Relaxed crystal structures

Bi12MnTa3O28 (P1), relaxed in r2SCAN:
{"group": "P1", "cell": {"a": 10.075, "b": 7.852, "c": 10.114, "alpha": 113.07, "beta": 82.75, "gamma": 67.43}, "sites": [["Bi", "1a", 0, 0.9525, 0], ["Bi", "1a", 0.2476, 0.0536, 0.2352], ["Bi", "1a", 0.3464, 0.058, 0.8773], ["Bi", "1a", 0.1253, 0.9961, 0.6214], ["Bi", "1a", 0.1375, 0.5059, 0.6191], ["Bi", "1a", 0.3722, 0.5112, 0.8809], ["Bi", "1a", 0.4912, 0.9699, 0.501], ["Bi", "1a", 0.759, 0.0431, 0.7378], ["Bi", "1a", 0.8711, 0.0154, 0.3723], ["Bi", "1a", 0.6302, 0.984, 0.1067], ["Bi", "1a", 0.6541, 0.5024, 0.1097], ["Bi", "1a", 0.8748, 0.4994, 0.3738], ["Mn", "1a", 1.0011, 0.5075, 0.9941], ["Ta", "1a", 0.2532, 0.5119, 0.2394], ["Ta", "1a", 0.5019, 0.5004, 0.4908], ["Ta", "1a", 0.7508, 0.5202, 0.749], ["O", "1a", 0.7417, 0.1634, 0.0385], ["O", "1a", 0.7914, 0.8573, 0.5001], ["O", "1a", 0.3209, 0.5625, 0.4211], ["O", "1a", 0.1762, 0.4521, 0.0635], ["O", "1a", -0.0034, 0.8667, 0.732], ["O", "1a", 0.469, 0.1678, 0.7416], ["O", "1a", 0.5915, 0.2068, 0.3513], ["O", "1a", 0.1028, 0.8038, 0.344], ["O", "1a", 0.8896, 0.4813, 0.1438], ["O", "1a", 0.4172, 0.5201, 0.131], ["O", "1a", 0.3874, 0.1851, 0.1473], ["O", "1a", 0.9095, 0.8103, 0.1266], ["O", "1a", 0.1169, 0.4145, 0.3324], ["O", "1a", 0.6, 0.5789, 0.3501], ["O", "1a", 0.2531, 0.1399, 0.5236], ["O", "1a", 0.2584, 0.9, 0.9967], ["O", "1a", 0.834, 0.5528, 0.9196], ["O", "1a", 0.6768, 0.456, 0.5686], ["O", "1a", 0.5202, 0.8434, 0.2051], ["O", "1a", 0.9903, 0.1352, 0.2522], ["O", "1a", 0.1058, 0.2105, 0.8526], ["O", "1a", 0.6147, 0.812, 0.8456], ["O", "1a", 0.3833, 0.5125, 0.6626], ["O", "1a", 0.9197, 0.5057, 0.6229], ["O", "1a", 0.8822, 0.1822, 0.6483], ["O", "1a", 0.4073, 0.8329, 0.625], ["O", "1a", 0.6136, 0.4408, 0.85], ["O", "1a", 0.0994, 0.5786, 0.8589]]}

Bi12NiTa3O28 (P1), relaxed in r2SCAN:
{"group": "P1", "cell": {"a": 10.143, "b": 7.858, "c": 10.067, "alpha": 112.99, "beta": 82.97, "gamma": 66.63}, "sites": [["Bi", "1a", 0, 0.9525, 0], ["Bi", "1a", 0.2613, 0.0537, 0.2352], ["Bi", "1a", 0.3406, 0.0752, 0.8791], ["Bi", "1a", 0.1243, 0.9924, 0.6171], ["Bi", "1a", 0.1347, 0.5019, 0.6189], ["Bi", "1a", 0.371, 0.5274, 0.8876], ["Bi", "1a", 0.4931, 0.9627, 0.4883], ["Bi", "1a", 0.7587, 0.0442, 0.7377], ["Bi", "1a", 0.8694, 0.0255, 0.3748], ["Bi", "1a", 0.6362, 0.9906, 0.107], ["Bi", "1a", 0.6646, 0.5084, 0.1082], ["Bi", "1a", 0.881, 0.4986, 0.3718], ["Ni", "1a", 1.0012, 0.514, 0.9954], ["Ta", "1a", 0.2524, 0.5195, 0.2424], ["Ta", "1a", 0.5018, 0.5108, 0.4967], ["Ta", "1a", 0.7492, 0.5287, 0.751], ["O", "1a", 0.7667, 0.1494, 0.0355], ["O", "1a", 0.788, 0.8619, 0.5008], ["O", "1a", 0.3191, 0.574, 0.4245], ["O", "1a", 0.1699, 0.4601, 0.067], ["O", "1a", -0.0039, 0.8548, 0.7204], ["O", "1a", 0.4621, 0.1842, 0.7645], ["O", "1a", 0.5985, 0.2217, 0.3444], ["O", "1a", 0.0968, 0.8137, 0.3551], ["O", "1a", 0.8896, 0.4897, 0.1481], ["O", "1a", 0.4065, 0.5339, 0.1308], ["O", "1a", 0.386, 0.1958, 0.1467], ["O", "1a", 0.907, 0.8151, 0.1261], ["O", "1a", 0.1192, 0.418, 0.3405], ["O", "1a", 0.591, 0.6054, 0.3587], ["O", "1a", 0.252, 0.1193, 0.505], ["O", "1a", 0.2928, 0.8953, 0.98], ["O", "1a", 0.8318, 0.5611, 0.9214], ["O", "1a", 0.6805, 0.4597, 0.5648], ["O", "1a", 0.5204, 0.8736, 0.2301], ["O", "1a", 0.9946, 0.1301, 0.2473], ["O", "1a", 0.1051, 0.2158, 0.8563], ["O", "1a", 0.6194, 0.8214, 0.8357], ["O", "1a", 0.3909, 0.5017, 0.6585], ["O", "1a", 0.9234, 0.4979, 0.6178], ["O", "1a", 0.8807, 0.1843, 0.6486], ["O", "1a", 0.4025, 0.8437, 0.6338], ["O", "1a", 0.6079, 0.4558, 0.8451], ["O", "1a", 0.098, 0.5723, 0.8577]]}

Bi12NiTa3O28 (P1), relaxed in HSEsol:
{"group": "P1", "cell": {"a": 10.05, "b": 7.787, "c": 9.967, "alpha": 112.99, "beta": 82.9, "gamma": 66.57}, "sites": [["Bi", "1a", 0, 0.9525, 0], ["Bi", "1a", 0.2593, 0.0581, 0.2338], ["Bi", "1a", 0.338, 0.0822, 0.8782], ["Bi", "1a", 0.1244, 0.9927, 0.6152], ["Bi", "1a", 0.1336, 0.5038, 0.6191], ["Bi", "1a", 0.3696, 0.5323, 0.8883], ["Bi", "1a", 0.4916, 0.9654, 0.4859], ["Bi", "1a", 0.7584, 0.0451, 0.7375], ["Bi", "1a", 0.8683, 0.0285, 0.3752], ["Bi", "1a", 0.6353, 0.9936, 0.1068], ["Bi", "1a", 0.6649, 0.5103, 0.1069], ["Bi", "1a", 0.8793, 0.5014, 0.372], ["Ni", "1a", 1.0002, 0.5165, 0.995], ["Ta", "1a", 0.2516, 0.522, 0.2419], ["Ta", "1a", 0.5005, 0.5147, 0.4969], ["Ta", "1a", 0.7489, 0.5309, 0.7507], ["O", "1a", 0.768, 0.1526, 0.0384], ["O", "1a", 0.7902, 0.8622, 0.5011], ["O", "1a", 0.3164, 0.5791, 0.4259], ["O", "1a", 0.1687, 0.4624, 0.0656], ["O", "1a", -0.0068, 0.8559, 0.7212], ["O", "1a", 0.4587, 0.1908, 0.7661], ["O", "1a", 0.5966, 0.2244, 0.3443], ["O", "1a", 0.0953, 0.8181, 0.3562], ["O", "1a", 0.8895, 0.4928, 0.1471], ["O", "1a", 0.4062, 0.536, 0.1303], ["O", "1a", 0.386, 0.1987, 0.1469], ["O", "1a", 0.9077, 0.815, 0.1252], ["O", "1a", 0.118, 0.419, 0.3384], ["O", "1a", 0.5892, 0.6098, 0.3582], ["O", "1a", 0.2515, 0.1191, 0.5047], ["O", "1a", 0.2905, 0.9085, 0.9809], ["O", "1a", 0.8323, 0.5622, 0.9213], ["O", "1a", 0.6806, 0.4614, 0.5632], ["O", "1a", 0.5208, 0.8758, 0.2297], ["O", "1a", 0.9954, 0.1299, 0.2458], ["O", "1a", 0.1049, 0.22, 0.8566], ["O", "1a", 0.6212, 0.8249, 0.8342], ["O", "1a", 0.3894, 0.5063, 0.6597], ["O", "1a", 0.9246, 0.4963, 0.6147], ["O", "1a", 0.8794, 0.1859, 0.6485], ["O", "1a", 0.4009, 0.8488, 0.6344], ["O", "1a", 0.6053, 0.4621, 0.8457], ["O", "1a", 0.0955, 0.5722, 0.8567]]}

Bi12Ta3ReO28 (P1), relaxed in r2SCAN:
{"group": "P1", "cell": {"a": 10.19, "b": 7.925, "c": 10.161, "alpha": 112.94, "beta": 82.43, "gamma": 67.18}, "sites": [["Bi", "1a", 0, 0.9525, 0], ["Bi", "1a", 0.2319, 0.0732, 0.2712], ["Bi", "1a", 0.3548, 0.0301, 0.8901], ["Bi", "1a", 0.1164, 1.0009, 0.6238], ["Bi", "1a", 0.119, 0.526, 0.6327], ["Bi", "1a", 0.3613, 0.5048, 0.8909], ["Bi", "1a", 0.5014, 0.9558, 0.5032], ["Bi", "1a", 0.7279, 0.0761, 0.7729], ["Bi", "1a", 0.8589, 0.0251, 0.3913], ["Bi", "1a", 0.619, 1.0046, 0.1282], ["Bi", "1a", 0.6197, 0.5313, 0.1347], ["Bi", "1a", 0.8634, 0.501, 0.3972], ["Re", "1a", 0.9898, 0.5112, 1.0154], ["Ta", "1a", 0.2438, 0.5203, 0.2604], ["Ta", "1a", 0.4906, 0.5101, 0.5142], ["Ta", "1a", 0.7429, 0.5211, 0.7629], ["O", "1a", 0.6966, 0.1722, 0.0097], ["O", "1a", 0.7364, 0.8623, 0.4752], ["O", "1a", 0.3132, 0.5687, 0.4451], ["O", "1a", 0.1644, 0.4714, 0.0945], ["O", "1a", 0.0119, 0.8841, 0.7615], ["O", "1a", 0.4881, 0.1469, 0.7865], ["O", "1a", 0.6082, 0.2312, 0.3455], ["O", "1a", 0.0748, 0.8049, 0.3901], ["O", "1a", 0.8911, 0.4575, 0.15], ["O", "1a", 0.3809, 0.5861, 0.1706], ["O", "1a", 0.3823, 0.2135, 0.1708], ["O", "1a", 0.8973, 0.8153, 0.1494], ["O", "1a", 0.1071, 0.4229, 0.3601], ["O", "1a", 0.5827, 0.6084, 0.3767], ["O", "1a", 0.1983, 0.1599, 0.5051], ["O", "1a", 0.2335, 0.8654, 0.9659], ["O", "1a", 0.8188, 0.5604, 0.9329], ["O", "1a", 0.6737, 0.4617, 0.5807], ["O", "1a", 0.5134, 0.8918, 0.2632], ["O", "1a", 0.9926, 0.1391, 0.2865], ["O", "1a", 0.1123, 0.2404, 0.8507], ["O", "1a", 0.5769, 0.7994, 0.8766], ["O", "1a", 0.3985, 0.4511, 0.6561], ["O", "1a", 0.8855, 0.5733, 0.6567], ["O", "1a", 0.8809, 0.2029, 0.6626], ["O", "1a", 0.401, 0.822, 0.653], ["O", "1a", 0.6068, 0.4231, 0.8512], ["O", "1a", 0.0843, 0.6066, 0.8804]]}

Bi12Ta3WO28 (P1), relaxed in r2SCAN:
{"group": "P1", "cell": {"a": 10.2, "b": 7.933, "c": 10.182, "alpha": 112.98, "beta": 82.69, "gamma": 66.94}, "sites": [["Bi", "1a", 0, 0.9525, 0], ["Bi", "1a", 0.227, 0.0754, 0.2724], ["Bi", "1a", 0.3571, 0.0264, 0.8912], ["Bi", "1a", 0.1162, 0.9925, 0.6188], ["Bi", "1a", 0.1148, 0.5265, 0.6371], ["Bi", "1a", 0.3598, 0.5053, 0.8932], ["Bi", "1a", 0.4991, 0.9587, 0.5037], ["Bi", "1a", 0.7272, 0.077, 0.7751], ["Bi", "1a", 0.8535, 0.0303, 0.3921], ["Bi", "1a", 0.6166, 1.0079, 0.1312], ["Bi", "1a", 0.619, 0.5338, 0.1373], ["Bi", "1a", 0.8609, 0.5045, 0.3922], ["W", "1a", 0.9844, 0.5128, 1.0176], ["Ta", "1a", 0.2408, 0.5231, 0.2627], ["Ta", "1a", 0.4865, 0.5143, 0.5186], ["Ta", "1a", 0.74, 0.5219, 0.7655], ["O", "1a", 0.7001, 0.1692, 0.009], ["O", "1a", 0.7348, 0.8661, 0.4717], ["O", "1a", 0.31, 0.5724, 0.4479], ["O", "1a", 0.1554, 0.4768, 0.1014], ["O", "1a", 0.0128, 0.8784, 0.7588], ["O", "1a", 0.4894, 0.142, 0.7882], ["O", "1a", 0.607, 0.2354, 0.3493], ["O", "1a", 0.0704, 0.8099, 0.3951], ["O", "1a", 0.8791, 0.4646, 0.1602], ["O", "1a", 0.3741, 0.5927, 0.1739], ["O", "1a", 0.381, 0.2184, 0.1722], ["O", "1a", 0.8942, 0.8196, 0.1542], ["O", "1a", 0.1039, 0.4254, 0.3628], ["O", "1a", 0.579, 0.6137, 0.3821], ["O", "1a", 0.1961, 0.1523, 0.503], ["O", "1a", 0.2354, 0.8613, 0.9661], ["O", "1a", 0.8064, 0.5731, 0.9469], ["O", "1a", 0.6672, 0.469, 0.5891], ["O", "1a", 0.5139, 0.894, 0.2654], ["O", "1a", 0.9908, 0.139, 0.2834], ["O", "1a", 0.097, 0.2491, 0.8581], ["O", "1a", 0.5708, 0.8035, 0.8837], ["O", "1a", 0.3967, 0.4514, 0.6581], ["O", "1a", 0.8818, 0.5786, 0.67], ["O", "1a", 0.8789, 0.2108, 0.6723], ["O", "1a", 0.3951, 0.8252, 0.657], ["O", "1a", 0.6034, 0.4244, 0.855], ["O", "1a", 0.0818, 0.6089, 0.8827]]}

Bi12Ta3MoO28 (P1), relaxed in r2SCAN:
{"group": "P1", "cell": {"a": 10.197, "b": 7.933, "c": 10.189, "alpha": 112.92, "beta": 82.63, "gamma": 66.9}, "sites": [["Bi", "1a", 0, 0.9525, 0], ["Bi", "1a", 0.2275, 0.0757, 0.2706], ["Bi", "1a", 0.3587, 0.0254, 0.8902], ["Bi", "1a", 0.1173, 0.9879, 0.6131], ["Bi", "1a", 0.1149, 0.5279, 0.6386], ["Bi", "1a", 0.3586, 0.5058, 0.8933], ["Bi", "1a", 0.4992, 0.9587, 0.5028], ["Bi", "1a", 0.7279, 0.0769, 0.7743], ["Bi", "1a", 0.8529, 0.0313, 0.3903], ["Bi", "1a", 0.6188, 1.0061, 0.1297], ["Bi", "1a", 0.6199, 0.5343, 0.1371], ["Bi", "1a", 0.8614, 0.5061, 0.3921], ["Mo", "1a", 0.9833, 0.5127, 1.0176], ["Ta", "1a", 0.2416, 0.5225, 0.2615], ["Ta", "1a", 0.4862, 0.5149, 0.5188], ["Ta", "1a", 0.74, 0.5218, 0.7657], ["O", "1a", 0.7027, 0.1649, 0.0065], ["O", "1a", 0.7355, 0.866, 0.4688], ["O", "1a", 0.3093, 0.575, 0.4489], ["O", "1a", 0.1554, 0.48, 0.1027], ["O", "1a", 0.0139, 0.8753, 0.7556], ["O", "1a", 0.4911, 0.1381, 0.7866], ["O", "1a", 0.6072, 0.236, 0.3495], ["O", "1a", 0.0706, 0.8122, 0.3968], ["O", "1a", 0.8789, 0.4673, 0.1621], ["O", "1a", 0.3741, 0.5941, 0.174], ["O", "1a", 0.3824, 0.2201, 0.1726], ["O", "1a", 0.8945, 0.8245, 0.1527], ["O", "1a", 0.1039, 0.4263, 0.3616], ["O", "1a", 0.5791, 0.6145, 0.3828], ["O", "1a", 0.1973, 0.1471, 0.4991], ["O", "1a", 0.2375, 0.8577, 0.9656], ["O", "1a", 0.8022, 0.5758, 0.9504], ["O", "1a", 0.6663, 0.4699, 0.5907], ["O", "1a", 0.5157, 0.8912, 0.2636], ["O", "1a", 0.9913, 0.1398, 0.2818], ["O", "1a", 0.0956, 0.2565, 0.8598], ["O", "1a", 0.5703, 0.805, 0.8848], ["O", "1a", 0.3963, 0.4515, 0.658], ["O", "1a", 0.8812, 0.5804, 0.6726], ["O", "1a", 0.8793, 0.2129, 0.6737], ["O", "1a", 0.3949, 0.8257, 0.6573], ["O", "1a", 0.6025, 0.4253, 0.8562], ["O", "1a", 0.0812, 0.6113, 0.8817]]}

Bi12CoTa3O28 (P1), relaxed in r2SCAN:
{"group": "P1", "cell": {"a": 10.016, "b": 7.836, "c": 10.068, "alpha": 112.79, "beta": 82.01, "gamma": 68.31}, "sites": [["Bi", "1a", 0, 0.9525, 0], ["Bi", "1a", 0.2389, 0.073, 0.2591], ["Bi", "1a", 0.3308, 0.0724, 0.8857], ["Bi", "1a", 0.1201, 1.0103, 0.6247], ["Bi", "1a", 0.1341, 0.5211, 0.6248], ["Bi", "1a", 0.3603, 0.5249, 0.8915], ["Bi", "1a", 0.5086, 0.9719, 0.5097], ["Bi", "1a", 0.7481, 0.0731, 0.7602], ["Bi", "1a", 0.8687, 0.0144, 0.3745], ["Bi", "1a", 0.6314, 1.0056, 0.1062], ["Bi", "1a", 0.6625, 0.5311, 0.1088], ["Bi", "1a", 0.872, 0.5017, 0.3762], ["Co", "1a", 0.9969, 0.5189, 1.0024], ["Ta", "1a", 0.2563, 0.5207, 0.2414], ["Ta", "1a", 0.4991, 0.5123, 0.4952], ["Ta", "1a", 0.7442, 0.533, 0.7539], ["O", "1a", 0.7169, 0.2197, 0.0213], ["O", "1a", 0.7497, 0.8698, 0.5005], ["O", "1a", 0.3228, 0.5722, 0.4291], ["O", "1a", 0.1783, 0.4641, 0.07], ["O", "1a", -0.0073, 0.8821, 0.7452], ["O", "1a", 0.4643, 0.1772, 0.7551], ["O", "1a", 0.6038, 0.2242, 0.3453], ["O", "1a", 0.09, 0.8023, 0.3627], ["O", "1a", 0.8895, 0.4685, 0.1431], ["O", "1a", 0.4065, 0.5722, 0.1518], ["O", "1a", 0.392, 0.2076, 0.1552], ["O", "1a", 0.9034, 0.8134, 0.1393], ["O", "1a", 0.1196, 0.4174, 0.3421], ["O", "1a", 0.608, 0.5957, 0.3512], ["O", "1a", 0.2158, 0.1577, 0.4993], ["O", "1a", 0.2324, 0.8893, 0.9689], ["O", "1a", 0.8227, 0.5617, 0.9397], ["O", "1a", 0.6789, 0.4679, 0.5753], ["O", "1a", 0.5392, 0.8549, 0.2077], ["O", "1a", 0.9972, 0.1379, 0.2689], ["O", "1a", 0.1094, 0.223, 0.8496], ["O", "1a", 0.6048, 0.8171, 0.8599], ["O", "1a", 0.3959, 0.4934, 0.6578], ["O", "1a", 0.9107, 0.543, 0.6489], ["O", "1a", 0.8791, 0.1949, 0.6586], ["O", "1a", 0.4146, 0.8366, 0.63], ["O", "1a", 0.6141, 0.4488, 0.8679], ["O", "1a", 0.0979, 0.5946, 0.8694]]}

Bi12FeTa3O28 (P1), relaxed in r2SCAN:
{"group": "P1", "cell": {"a": 10.102, "b": 7.89, "c": 10.079, "alpha": 112.93, "beta": 82.74, "gamma": 67.15}, "sites": [["Bi", "1a", 0, 0.9525, 0], ["Bi", "1a", 0.2378, 0.0696, 0.2636], ["Bi", "1a", 0.3519, 0.0394, 0.8888], ["Bi", "1a", 0.1183, 1.0089, 0.6274], ["Bi", "1a", 0.1233, 0.5262, 0.6281], ["Bi", "1a", 0.3613, 0.5081, 0.8893], ["Bi", "1a", 0.5033, 0.9589, 0.5002], ["Bi", "1a", 0.7331, 0.0774, 0.7671], ["Bi", "1a", 0.8627, 0.0227, 0.3824], ["Bi", "1a", 0.6254, 1.0025, 0.1197], ["Bi", "1a", 0.6318, 0.5318, 0.1242], ["Bi", "1a", 0.87, 0.5027, 0.3797], ["Fe", "1a", 0.9941, 0.5161, 1.0058], ["Ta", "1a", 0.2461, 0.5232, 0.2511], ["Ta", "1a", 0.4936, 0.5119, 0.5075], ["Ta", "1a", 0.7475, 0.5245, 0.7565], ["O", "1a", 0.7024, 0.177, 0.0065], ["O", "1a", 0.7424, 0.8616, 0.4733], ["O", "1a", 0.3172, 0.5688, 0.4358], ["O", "1a", 0.1641, 0.4772, 0.0821], ["O", "1a", 0.0137, 0.8805, 0.7541], ["O", "1a", 0.4897, 0.1477, 0.7814], ["O", "1a", 0.613, 0.2321, 0.3405], ["O", "1a", 0.0795, 0.8073, 0.3836], ["O", "1a", 0.9019, 0.4633, 0.1392], ["O", "1a", 0.3862, 0.5871, 0.1608], ["O", "1a", 0.3867, 0.2141, 0.1585], ["O", "1a", 0.9034, 0.8115, 0.1427], ["O", "1a", 0.1123, 0.4225, 0.3495], ["O", "1a", 0.5873, 0.6108, 0.3703], ["O", "1a", 0.2031, 0.1575, 0.5], ["O", "1a", 0.2366, 0.8659, 0.964], ["O", "1a", 0.8305, 0.5674, 0.9316], ["O", "1a", 0.6766, 0.4666, 0.5784], ["O", "1a", 0.5167, 0.8936, 0.2554], ["O", "1a", 0.9973, 0.1352, 0.2769], ["O", "1a", 0.1038, 0.2467, 0.8557], ["O", "1a", 0.5806, 0.8037, 0.8753], ["O", "1a", 0.4011, 0.4542, 0.6505], ["O", "1a", 0.8893, 0.5765, 0.6503], ["O", "1a", 0.8839, 0.2083, 0.662], ["O", "1a", 0.4032, 0.8266, 0.6473], ["O", "1a", 0.6115, 0.4281, 0.8504], ["O", "1a", 0.0881, 0.5996, 0.8743]]}
